Relaxed surfaces of WMoS4 (Amm2)

Miller indices refer to the conventional cell with roughly a = 12.4 Å, b = 9.5 Å, c = 5.5 Å. A slab's termination, or an adsorbate's site, needn't be the most stable one. Unless it was free, the lattice is the bulk crystal's, which may come from another functional.

A (100) slab (3 Mo, 12 S and 3 W atoms), relaxed in r2SCAN+rVV10 with the first 6 atoms held:
18
Lattice="5.4922 0 0 2.7461 4.7563 0 0 0 24.0775" pbc="T T F"
S 3.664 0 10.511
S 0.914 1.583 10.511
S 3.66 3.173 10.511
S 0.003 0 13.561
S 2.745 1.588 13.561
S 5.491 3.168 13.561
S 3.667 0 7.393
S 0.913 1.581 7.393
S 3.659 3.175 7.393
W 0 0 8.953
Mo 2.746 1.585 8.951
Mo 5.492 3.171 8.951
Mo 3.661 0 15.124
W 0.915 1.585 15.122
W 3.661 3.171 15.122
S 0.005 0 16.683
S 2.743 1.59 16.683
S 5.49 3.166 16.683

A (100) slab (6 Mo, 24 S and 6 W atoms), relaxed in r2SCAN+rVV10 with the first 18 atoms held:
36
Lattice="5.4922 0 0 2.7461 4.7563 0 0 0 36.4648" pbc="T T F"
S 0.003 0 13.561
S 2.745 1.588 13.561
S 5.491 3.168 13.561
Mo 3.661 0 15.134
W 0.915 1.585 15.134
W 3.661 3.171 15.134
S 0.003 0 16.707
S 2.745 1.588 16.707
S 5.491 3.168 16.707
S 3.664 0 19.757
S 0.914 1.583 19.757
S 3.66 3.173 19.757
W 0 0 21.328
Mo 2.746 1.585 21.328
Mo 5.492 3.171 21.328
S 3.664 0 22.898
S 0.914 1.583 22.898
S 3.66 3.173 22.898
S 3.667 0 7.321
S 0.913 1.581 7.321
S 3.659 3.175 7.321
W 0 0 8.881
Mo 2.746 1.585 8.88
Mo 5.492 3.171 8.88
S 3.666 0 10.439
S 0.913 1.582 10.44
S 3.659 3.175 10.44
S 0.005 0 26.02
S 2.744 1.589 26.02
S 5.49 3.167 26.02
Mo 3.661 0 27.582
W 0.915 1.585 27.581
W 3.661 3.171 27.581
S 0.005 0 29.142
S 2.744 1.59 29.142
S 5.49 3.166 29.142
